Relaxed crystal structures

KTa(PO4)2 (R-3), relaxed in r2SCAN:
{"group": "R-3", "cell": {"a": 4.959, "c": 24.973}, "sites": [["K", "3a", 0, 0, 0], ["Ta", "3b", 0, 0, 0.5], ["P", "6c", 0, 0, 0.2369], ["O", "6c", 0, 0, 0.296], ["O", "18f", 0.0201, 0.4097, 0.8791]]}

KAsP2O8 (C2/m), relaxed in r2SCAN:
{"group": "C2/m", "cell": {"a": 7.802, "b": 5.01, "c": 7.992, "beta": 95.02}, "sites": [["K", "2c", 0, 0, 0.5], ["As", "2a", 0, 0, 0], ["P", "4i", 0.3694, 0, 0.1907], ["O", "4i", 0.2304, 0, 0.0391], ["O", "4i", 0.3144, 0, 0.3622], ["O", "8j", 0.4862, 0.2499, 0.1641]]}

BiSb(PO4)2 (Pm), relaxed in r2SCAN:
{"group": "Pm", "cell": {"a": 4.999, "b": 6.939, "c": 4.759, "beta": 96.58}, "sites": [["Sb", "1a", 0.175, 0, 0.205], ["Bi", "1b", 0.8595, 0.5, 0.8403], ["P", "1a", 0.618, 0, 0.7378], ["P", "1b", 0.3893, 0.5, 0.3108], ["O", "1a", 0.3316, 0, 0.8384], ["O", "1a", 0.5593, 0, 0.4105], ["O", "1b", 0.6833, 0.5, 0.2358], ["O", "1b", 0.4168, 0.5, 0.6353], ["O", "2c", 0.7827, 0.1748, 0.8428], ["O", "2c", 0.2268, 0.3249, 0.1841]]}

BaP2TeO8 (C2/m), relaxed in r2SCAN:
{"group": "C2/m", "cell": {"a": 8.265, "b": 5.357, "c": 8.134, "beta": 94.54}, "sites": [["Ba", "2c", 0, 0, 0.5], ["Te", "2a", 0, 0, 0], ["P", "4i", 0.375, 0, 0.2181], ["O", "4i", 0.2523, 0, 0.0655], ["O", "4i", 0.3076, 0, 0.3853], ["O", "8j", 0.4836, 0.2365, 0.2043]]}

BaP2TeO8 (C2), relaxed in r2SCAN:
{"group": "C2", "cell": {"a": 7.902, "b": 5.156, "c": 8.386, "beta": 94.85}, "sites": [["Ba", "2b", 0, 0, 0.5], ["Te", "2a", 0, 0.0108, 0], ["P", "4c", 0.3799, 0.0225, 0.2249], ["O", "4c", 0.2487, 0.118, 0.0895], ["O", "4c", 0.3163, 0.002, 0.3894], ["O", "4c", 0.5294, 0.2099, 0.2268], ["O", "4c", 0.4405, -0.2595, 0.1803]]}

NaSb(PO4)2 (C2/m), relaxed in r2SCAN:
{"group": "C2/m", "cell": {"a": 8.01, "b": 5.22, "c": 7.373, "beta": 90.05}, "sites": [["Na", "2a", 0, 0, 0], ["Sb", "2c", 0, 0, 0.5], ["P", "4i", 0.3541, 0, 0.2825], ["O", "4i", 0.2394, 0, 0.4534], ["O", "4i", 0.2729, 0, 0.1041], ["O", "8j", 0.0299, 0.259, 0.6929]]}

NaSb(PO4)2 (R-3), relaxed in r2SCAN:
{"group": "R-3", "cell": {"a": 4.743, "c": 23.842}, "sites": [["Na", "3a", 0, 0, 0], ["Sb", "3b", 0, 0, 0.5], ["P", "6c", 0, 0, 0.2405], ["O", "6c", 0, 0, 0.3024], ["O", "18f", 0.0169, 0.3738, 0.8825]]}

CsSb(PO4)2 (R-3), relaxed in r2SCAN:
{"group": "R-3", "cell": {"a": 4.842, "c": 27.804}, "sites": [["Cs", "3a", 0, 0, 0], ["Sb", "3b", 0, 0, 0.5], ["P", "6c", 0, 0, 0.2291], ["O", "6c", 0, 0, 0.2822], ["O", "18f", 0.0173, 0.3859, 0.875]]}

PbSn(PO4)2 (R-3), relaxed in PBEsol:
{"group": "R-3", "cell": {"a": 4.814, "c": 22.018}, "sites": [["Pb", "3a", 0, 0, 0], ["Sn", "3b", 0, 0, 0.5], ["P", "6c", 0, 0, 0.2457], ["O", "6c", 0, 0, 0.3149], ["O", "18f", 0.0226, 0.3667, 0.8893]]}

BaSn(PO4)2 (R-3), relaxed in r2SCAN:
{"group": "R-3", "cell": {"a": 4.878, "c": 22.922}, "sites": [["Ba", "3a", 0, 0, 0], ["Sn", "3b", 0, 0, 0.5], ["P", "6c", 0, 0, 0.2417], ["O", "6c", 0, 0, 0.3077], ["O", "18f", 0.0229, 0.3778, 0.8866]]}
